Relaxed surfaces of Ba6Ru3CsOs2O18 (P-3m1)

Miller indices refer to the conventional cell with roughly a = 5.7 Å, c = 16.2 Å. A slab's termination, or an adsorbate's site, needn't be the most stable one. Unless it was free, the lattice is the bulk crystal's, which may come from another functional.

A (0001) slab (12 Ba, 2 Cs, 36 O, 4 Os and 6 Ru atoms, net moment 1.1 μB), relaxed in PBEsol:
60
Lattice="5.7343 0 0 0 9.9322 0 0 0 32.5279" pbc="T T F"
Cs 0 0.036 8.464
O 0 1.739 10.546
O 1.511 9.059 10.487
O 4.223 9.059 10.487
O 1.37 4.092 10.613
O 4.364 4.092 10.613
O 2.867 6.691 10.554
Ba 0 6.532 10.745
Ba 2.867 1.738 10.828
Os 2.867 8.264 11.499
Os 0 3.315 11.569
O 0 4.902 12.849
Ba 2.867 4.986 12.791
O 1.496 7.503 12.797
O 4.239 7.503 12.797
O 2.867 9.847 12.792
Ba 0 9.913 12.756
O 1.365 2.492 12.855
O 4.37 2.492 12.855
Ru 2.867 8.28 14.043
Ru 0 3.309 14.085
Ba 2.867 1.647 15.026
Ba 0 6.629 15.037
O 1.46 4.169 15.141
O 4.274 4.169 15.141
O 2.867 6.604 15.145
O 1.408 9.118 15.127
O 4.326 9.118 15.127
O 0 1.626 15.152
Ru 2.867 4.969 16.27
Ru 0 9.93 16.258
O 1.407 0.798 17.387
O 4.328 0.798 17.387
O 2.867 3.34 17.376
O 1.459 5.78 17.401
O 4.275 5.78 17.401
O 0 8.294 17.383
Ba 0 3.319 17.502
Ba 2.867 8.269 17.49
Ru 2.867 1.657 18.443
Ru 0 6.618 18.485
O 2.867 0.064 19.679
O 1.502 2.474 19.673
O 4.232 2.474 19.673
O 0 5.051 19.736
O 1.372 7.396 19.731
O 4.363 7.396 19.731
Ba 0 9.912 19.737
Ba 2.867 4.986 19.772
Os 2.867 1.651 20.959
Os 0 6.634 21.029
Ba 0 3.228 21.699
Ba 2.867 8.366 21.783
O 1.497 0.874 21.915
O 4.237 0.874 21.915
O 2.867 3.227 21.982
O 1.356 5.839 22.041
O 4.378 5.839 22.041
O 0 8.208 21.974
Cs 2.867 4.93 24.064

A (01-11) slab (18 Ba, 3 Cs, 54 O, 6 Os and 9 Ru atoms, net moment 5 μB), relaxed in PBEsol with the first 35 atoms held:
90
Lattice="5.7343 0 0 -2.8672 16.8943 0 0 0 30.6762" pbc="T T F"
Ba 0 7.183 12.937
O 2.867 7.438 12.944
Ru 2.867 1.46 12.965
O 0 12.376 12.986
Ba 2.867 12.631 12.993
Ba 0 15.009 13.993
O 2.867 15.087 14.048
O 1.459 0.625 14.072
O 4.275 0.625 14.072
O 2.867 3.011 14.188
Ba 0 3.125 14.184
O 1.499 5.49 14.363
O 4.235 5.49 14.363
Os 2.867 6.959 14.737
O 1.504 8.132 15.2
O 4.23 8.132 15.2
Ru 2.867 16.737 15.194
Cs 0 10.637 15.338
Ru 2.867 4.537 15.482
O -1.504 13.142 15.476
O 1.504 13.142 15.476
Os 2.867 14.315 15.939
O -1.499 15.784 16.313
O 1.499 15.784 16.313
Ba 2.867 1.254 16.492
O 0 1.368 16.488
O 1.408 3.754 16.604
O 4.327 3.754 16.604
O 2.867 6.186 16.628
Ba 0 6.265 16.683
Ru 0 2.92 17.711
Ba 2.867 8.642 17.683
O 0 8.898 17.69
O 2.867 13.836 17.733
Ba 0 14.091 17.74
O 0 5.829 8.102
Ba 2.867 5.699 8.386
O 0 13.615 9.329
Ba 2.867 13.847 9.36
Ba 2.867 1.51 9.546
O -1.377 16.032 9.488
O 1.377 16.032 9.488
O 0 1.601 9.633
O 1.421 3.993 9.642
O 4.313 3.993 9.642
Os 0 5.447 9.9
O 1.38 6.651 10.311
O 4.354 6.651 10.311
Ru 0 15.248 10.438
Cs 2.867 9.173 10.521
Ru 0 3.066 10.714
O -1.401 11.701 10.757
O 1.401 11.701 10.757
Os 0 12.796 11.166
O -1.4 14.242 11.589
O 1.4 14.242 11.589
Ba 2.867 16.707 11.713
O 0 4.829 11.845
O 0 16.769 11.773
O 1.469 2.334 11.856
O 4.265 2.334 11.856
Ba 2.867 4.797 11.954
Ba 2.867 4.595 18.712
Ba 2.867 16.448 18.699
O 0 16.48 18.83
O 1.423 2.101 18.856
O 4.311 2.101 18.856
O 0 4.473 18.993
O 1.403 6.984 19.206
O 4.332 6.984 19.206
Os 0 8.463 19.519
O -1.425 9.594 19.883
O 1.425 9.594 19.883
Ru 2.867 1.263 19.987
Cs 2.867 12.112 20.085
Ru 0 6.026 20.333
O -1.363 14.582 20.321
O 1.363 14.582 20.321
Os 0 15.798 20.763
O 1.402 0.305 21.013
O 4.333 0.305 21.013
Ba 0 2.589 21.032
Ba 2.867 7.857 21.256
O 2.867 2.603 21.421
O 0 7.736 21.374
O 1.261 5.199 21.55
O 4.473 5.199 21.55
Ru 2.867 4.413 21.774
Ba 2.867 15.472 22.265
O 0 15.397 22.555

A (10-11) slab (18 Ba, 3 Cs, 54 O, 6 Os and 9 Ru atoms, net moment 2.5 μB), relaxed in PBEsol with the first 34 atoms held:
90
Lattice="5.7343 0 0 2.8672 16.8943 0 0 0 30.2902" pbc="T T F"
Ba 5.734 13.282 12.546
O 2.867 13.379 12.607
Ba 5.734 3.29 12.937
O 2.867 3.497 13.086
O 1.499 1.088 13.165
O 4.235 1.088 13.165
Ba 2.867 10.63 13.462
O 4.372 8.252 13.639
O 7.097 8.252 13.639
O 5.734 10.664 13.552
Ru 5.734 16.565 13.556
O 4.275 15.287 14.044
O 7.194 15.287 14.044
Os 2.867 2.093 14.3
Ru 2.867 13.975 14.491
Os 5.734 8.962 14.681
O 4.275 12.662 14.938
O 7.194 12.662 14.938
O 1.504 2.803 15.342
O 4.23 2.803 15.342
O 2.867 0.391 15.43
Ru 5.734 11.384 15.426
Ba 5.734 0.425 15.52
O 4.366 9.967 15.817
O 7.103 9.967 15.817
O 5.734 7.558 15.896
Ba 2.867 7.765 16.045
O 2.867 14.571 16.375
Ba 5.734 14.667 16.436
Cs 5.734 4.798 16.864
Ba 2.867 11.822 17.293
O 5.734 11.919 17.353
Ba 2.867 1.83 17.683
O 5.734 2.038 17.833
O 5.734 4.756 8.046
Ba 2.867 4.324 8.169
O 1.277 2.346 8.541
O 4.458 2.346 8.541
Ba 5.734 12.115 8.847
O 2.867 12.166 8.81
Ru 5.734 0.779 8.922
O 4.292 9.8 8.94
O 7.176 9.8 8.94
O 4.329 16.527 9.06
O 7.139 16.527 9.06
Os 5.734 3.573 9.412
Os 2.867 10.452 9.832
Ru 5.734 15.496 9.781
O 4.372 14.12 10.276
O 7.096 14.12 10.276
O 1.356 4.289 10.482
O 4.378 4.289 10.482
O 5.734 1.852 10.601
Ru 2.867 12.915 10.644
Ba 2.867 1.892 10.783
O 4.23 11.469 11.005
O 7.238 11.469 11.005
O 2.867 9.077 11.102
Ba 5.734 9.206 11.28
O 5.734 16.25 11.581
Ba 2.867 16.082 11.761
Cs 2.867 6.285 12.036
O 4.264 16.552 17.962
O 7.204 16.552 17.962
Ba 5.734 9.182 18.169
O 2.867 9.123 18.344
Ru 2.867 15.159 18.298
O 1.489 6.764 18.531
O 4.245 6.764 18.531
O 4.326 13.864 18.779
O 7.142 13.864 18.779
Os 5.734 0.663 19.109
Ru 5.734 12.562 19.222
Os 2.867 7.515 19.578
O 4.33 11.208 19.645
O 7.139 11.208 19.645
O 1.404 1.389 20.087
O 4.33 1.389 20.087
Ba 5.734 15.858 20.125
Ru 2.867 9.942 20.233
O 2.867 15.827 20.206
Ba 5.734 6.46 20.598
O 1.459 8.565 20.666
O 4.275 8.565 20.666
O 2.867 6.071 20.795
Ba 2.867 13.172 20.945
O 5.734 13.172 21.093
Cs 2.867 3.218 21.491
Ba 5.734 10.527 21.782
O 2.867 10.769 21.957

A (0001) slab (6 Ba, 1 Cs, 18 O, 2 Os and 3 Ru atoms, net moment 0.5 μB), relaxed in PBEsol with the first 14 atoms held:
30
Lattice="5.7343 0 0 -2.8672 4.9661 0 0 0 30.1744" pbc="T T F"
Ba 2.867 1.655 12.677
O 0 1.626 12.787
O -1.459 4.153 12.787
O 1.459 4.153 12.787
Ru 0 0 13.91
O 1.408 0.813 15.034
O 4.327 0.813 15.034
O 2.867 3.34 15.034
Ba 0 3.311 15.144
Ru 2.867 1.655 16.112
Ba 0 0 17.41
O 2.867 0.076 17.351
O 1.499 2.445 17.351
O 4.235 2.445 17.351
O 0 1.739 8.247
O -1.361 4.097 8.247
O 1.361 4.097 8.247
Ba 2.867 1.655 8.278
Os 0 3.311 9.185
Ba 0 0 10.41
O -1.368 2.521 10.475
O 1.368 2.521 10.475
O 0 4.891 10.475
Ru 0 3.311 11.716
Os 2.867 1.655 18.642
Ba 0 3.311 19.31
O 1.504 0.868 19.669
O 4.23 0.868 19.669
O 2.867 3.229 19.669
Cs 0 0 21.702

A (10-12) slab (18 Ba, 3 Cs, 54 O, 6 Os and 9 Ru atoms, net moment 0.9 μB), relaxed in PBEsol:
90
Lattice="5.7343 0 0 0 18.9579 0 0 0 29.3543" pbc="T T F"
O 1.451 8.503 8.242
O 4.283 8.503 8.242
O 0 13.344 8.568
O 2.867 10.857 8.728
Ba 2.867 13.468 8.662
Ba 0 10.754 8.77
Os 2.867 8.884 9.287
O 2.867 7.199 10.113
O 1.472 15.059 10.239
O 4.263 15.059 10.239
O 1.512 17.902 10.225
O 4.222 17.902 10.225
Ba 0 7.35 10.365
Ru 0 13.757 10.438
Ru 2.867 16.439 10.37
Ba 0 0.935 10.545
O 2.867 1.406 10.536
Cs 2.867 4.386 10.486
O 1.513 9.519 10.716
O 4.222 9.519 10.716
Ru 2.867 10.991 10.749
O 1.412 12.367 10.684
O 4.322 12.367 10.684
Os 2.867 18.731 11.442
Ba 0 16.718 12.26
O 2.867 16.813 12.271
O 1.357 5.746 12.379
O 4.377 5.746 12.379
O 0 13.977 12.465
O 1.494 0.273 12.62
O 4.24 0.273 12.62
Ba 2.867 13.897 12.589
Ba 0 10.963 12.672
O 2.867 10.981 12.731
Ba 2.867 8.134 12.808
O 0 8.142 12.903
Os 0 6.214 13.582
Ru 0 13.941 14.438
O 0 4.571 14.46
O 1.388 15.392 14.453
O 4.346 15.392 14.453
Ba 2.867 4.7 14.611
O 1.45 12.552 14.552
O 4.284 12.552 14.552
Cs 0 1.674 14.677
Ru 2.867 11.153 14.677
Ba 2.867 17.606 14.743
O 1.45 9.754 14.802
O 4.284 9.754 14.802
O 1.388 6.913 14.902
O 4.346 6.913 14.902
Ru 0 8.364 14.916
O 0 17.734 14.894
Os 0 16.091 15.772
O 0 14.164 16.451
Ba 2.867 14.172 16.546
O 2.867 11.325 16.624
O 1.494 3.074 16.734
O 4.24 3.074 16.734
Ba 0 11.342 16.682
Ba 2.867 8.408 16.765
O 0 8.328 16.89
O 1.357 16.559 16.975
O 4.377 16.559 16.975
O 2.867 5.493 17.083
Ba 0 5.587 17.094
Os 2.867 3.575 17.912
Ru 2.867 11.314 18.605
O 1.513 12.786 18.638
O 4.222 12.786 18.638
O 1.412 9.938 18.671
O 4.322 9.938 18.671
O 2.867 1.942 18.819
Ba 0 2.413 18.809
Ru 0 8.548 18.917
Cs 2.867 17.919 18.868
Ru 2.867 5.866 18.984
Ba 0 14.955 18.989
O 1.512 4.403 19.129
O 4.222 4.403 19.129
O 1.472 7.246 19.115
O 4.263 7.246 19.115
O 2.867 15.106 19.242
Os 2.867 13.422 20.068
O 2.867 11.448 20.626
Ba 0 11.552 20.584
Ba 2.867 8.837 20.693
O 0 8.962 20.786
O 1.451 13.802 21.112
O 4.283 13.802 21.112

A (10-10) slab (18 Ba, 3 Cs, 54 O, 6 Os and 9 Ru atoms, net moment 0.6 μB), relaxed in PBEsol:
90
Lattice="5.7343 0 0 0 16.1479 0 0 0 32.9336" pbc="T T F"
O 0 5.483 8.044
Ba 2.867 5.171 8.265
O 1.365 3.316 9.138
O 4.37 3.316 9.138
Os 0 4.667 9.688
Ru 0 2.15 10.023
O 2.867 14.709 10.143
Ba 0 14.87 10.161
O 1.375 5.727 10.399
O 4.36 5.727 10.399
O 1.394 0.904 10.625
O 4.34 0.904 10.625
Cs 2.867 8.043 11.341
O 0 3.499 11.413
Ba 2.867 3.419 11.452
Ru 2.867 16.062 11.497
O 0 12.691 11.596
Ba 2.867 12.632 11.717
O 1.404 10.39 12.411
O 4.33 10.39 12.411
O 1.452 15.019 12.455
O 4.283 15.019 12.455
O 2.867 1.186 13.077
Ba 0 5.494 13.106
O 2.867 5.696 13.13
Os 0 11.325 13.125
Ba 0 1.185 13.233
Ru 0 13.875 13.238
O 1.482 3.446 13.989
O 4.252 3.446 13.989
O 1.374 12.613 13.972
O 4.361 12.613 13.972
Os 2.867 4.742 14.74
O 0 10.361 14.72
Ru 2.867 2.212 14.763
Ba 2.867 10.599 14.902
O 0 14.93 14.925
Ba 2.867 14.9 14.876
O 1.504 5.753 15.51
O 4.23 5.753 15.51
O 1.416 1.101 15.601
O 4.319 1.101 15.601
O 2.867 3.476 16.345
Ba 0 3.549 16.434
Ru 0 0 16.467
Cs 0 8.074 16.467
Ba 0 12.599 16.5
O 2.867 12.672 16.588
O 1.416 15.047 17.333
O 4.319 15.047 17.333
O 1.504 10.395 17.424
O 4.23 10.395 17.424
O 0 1.218 18.008
Ba 2.867 5.549 18.031
Ba 2.867 1.248 18.058
O 0 5.787 18.214
Os 2.867 11.406 18.194
Ru 2.867 13.936 18.17
O 1.482 12.702 18.945
O 4.252 12.702 18.945
O 1.374 3.535 18.962
O 4.361 3.535 18.962
Ru 0 2.273 19.696
Ba 0 14.963 19.7
Os 0 4.823 19.809
O 2.867 10.451 19.804
Ba 0 10.654 19.827
O 2.867 14.962 19.856
O 1.452 1.129 20.479
O 4.283 1.129 20.479
O 1.404 5.758 20.523
O 4.33 5.758 20.523
Ba 2.867 3.516 21.216
O 0 3.457 21.337
Ru 2.867 0.086 21.436
O 0 12.649 21.521
Ba 2.867 12.729 21.481
Cs 2.867 8.105 21.593
O 1.394 15.243 22.308
O 4.34 15.243 22.308
O 1.375 10.421 22.534
O 4.36 10.421 22.534
Ba 0 1.277 22.773
O 2.867 1.439 22.79
Ru 0 13.998 22.911
Os 0 11.481 23.246
O 1.365 12.832 23.796
O 4.37 12.832 23.796
Ba 2.867 10.976 24.669
O 0 10.664 24.889

A (20-23) slab (30 Ba, 5 Cs, 90 O, 10 Os and 15 Ru atoms, net moment 1.8 μB), relaxed in PBEsol with the first 61 atoms held:
150
Lattice="5.7343 0 0 2.8672 35.5666 0 0 0 29.4386" pbc="T T F"
Ru 5.734 29.326 12.465
Ba 2.867 10.076 12.699
O 4.327 27.965 12.732
O 7.142 27.965 12.732
O 5.734 10.163 12.773
Os 2.867 34.319 12.945
O 2.867 22.779 13
Ru 2.867 26.634 13.046
O 1.504 4.944 13.112
O 4.23 4.944 13.112
Ba 5.734 22.965 13.176
O 4.235 25.177 13.244
O 7.233 25.177 13.244
O 2.867 7.346 13.347
Ba 5.734 7.325 13.253
Cs 2.867 19.914 13.592
O 2.867 32.482 13.837
O 1.499 14.651 13.94
O 4.235 14.651 13.94
Ba 5.734 32.504 13.931
Ba 5.734 16.864 14.008
Ru 2.867 13.195 14.138
O 4.23 34.884 14.072
O 7.239 34.884 14.072
Os 2.867 5.51 14.239
O 2.867 17.049 14.183
O 5.734 29.665 14.411
O 1.408 11.863 14.452
O 4.327 11.863 14.452
Ba 2.867 29.753 14.484
Ru 5.734 10.503 14.719
O 1.408 9.142 14.987
O 4.327 9.142 14.987
Ba 5.734 26.819 14.954
O 2.867 26.907 15.027
Os 2.867 15.495 15.2
O 2.867 3.956 15.255
Ru 2.867 7.81 15.3
Ba 5.734 4.141 15.431
O 4.372 21.688 15.366
O 7.097 21.688 15.366
O 1.499 6.354 15.498
O 4.235 6.354 15.498
Ba 2.867 24.068 15.508
O 5.734 24.09 15.601
Cs 2.867 1.091 15.847
O 2.867 13.659 16.092
Ba 5.734 13.68 16.185
O 4.366 31.394 16.195
O 7.103 31.394 16.195
O 1.504 16.061 16.327
O 4.23 16.061 16.327
Ba 2.867 33.607 16.262
Ru 5.734 29.938 16.393
O 5.734 33.793 16.438
Os 5.734 22.253 16.494
O 5.734 10.842 16.666
Ba 2.867 10.929 16.739
O 4.275 28.606 16.706
O 7.194 28.606 16.706
Ru 2.867 27.246 16.974
O 2.867 11.944 8.355
Ba 5.734 12.07 8.434
O 1.416 7.084 8.649
O 4.318 7.084 8.649
O 5.734 9.477 8.822
Ba 2.867 9.386 8.87
O 1.368 16.655 9.522
O 4.367 16.655 9.522
O 5.734 19.071 9.519
Os 5.734 7.594 9.638
Ba 2.867 18.763 9.596
O 1.397 13.834 9.822
O 4.338 13.834 9.822
Ru 5.734 15.219 9.795
Ru 2.867 12.566 10.165
O 1.457 11.212 10.554
O 4.278 11.212 10.554
Os 5.734 17.611 10.611
O 5.734 28.748 10.627
O 5.734 6.03 10.672
Ba 2.867 28.834 10.677
Ru 5.734 9.865 10.81
Ba 2.867 6.231 10.906
O 4.28 23.804 10.946
O 7.189 23.804 10.946
O 1.357 8.406 10.98
O 4.378 8.406 10.98
Ba 5.734 26.147 11.12
O 2.867 26.204 11.069
Cs 5.734 3.305 11.423
Ba 2.867 15.721 11.639
O 5.734 15.788 11.641
O 4.366 18.229 11.738
O 7.102 18.229 11.738
O 4.224 33.433 11.747
O 7.245 33.433 11.747
O 5.734 0.345 11.947
Os 2.867 24.326 11.931
Ba 5.734 35.419 11.901
Ru 2.867 31.986 11.992
O 4.26 30.595 12.115
O 7.209 30.595 12.115
O 2.867 12.982 12.168
Ba 5.734 12.96 12.291
Ba 5.734 8.04 17.147
O 2.867 8.013 17.269
O 4.342 25.977 17.325
O 7.127 25.977 17.325
Ru 5.734 24.583 17.448
O 5.734 20.658 17.49
Ba 2.867 21.15 17.532
Os 5.734 32.236 17.493
O 1.376 2.728 17.712
O 4.359 2.728 17.712
O 4.378 23.136 17.694
O 7.09 23.136 17.694
O 5.734 5.165 17.796
Ba 2.867 5.284 17.801
Cs 5.734 17.693 18.016
Ba 2.867 30.421 18.28
O 5.734 30.367 18.376
O 1.358 12.588 18.46
O 4.376 12.588 18.46
Ba 2.867 14.763 18.537
Ru 5.734 11.129 18.63
O 4.328 32.825 18.552
O 7.141 32.825 18.552
Os 5.734 3.351 18.829
O 5.734 14.964 18.772
Ba 5.734 27.737 18.754
O 2.867 27.829 18.813
O 1.455 9.776 18.882
O 4.279 9.776 18.882
Ru 2.867 8.42 19.268
Ru 5.734 5.749 19.642
O 1.395 7.142 19.599
O 4.34 7.142 19.599
Ba 2.867 2.304 19.836
Os 5.734 13.398 19.804
O 5.734 1.8 19.896
O 1.349 4.307 19.959
O 4.385 4.307 19.959
Cs 2.867 34.457 20.204
O 5.734 11.512 20.618
Ba 2.867 11.6 20.566
O 1.416 13.905 20.794
O 4.318 13.905 20.794
Ba 5.734 8.912 20.988
O 2.867 9.035 21.08
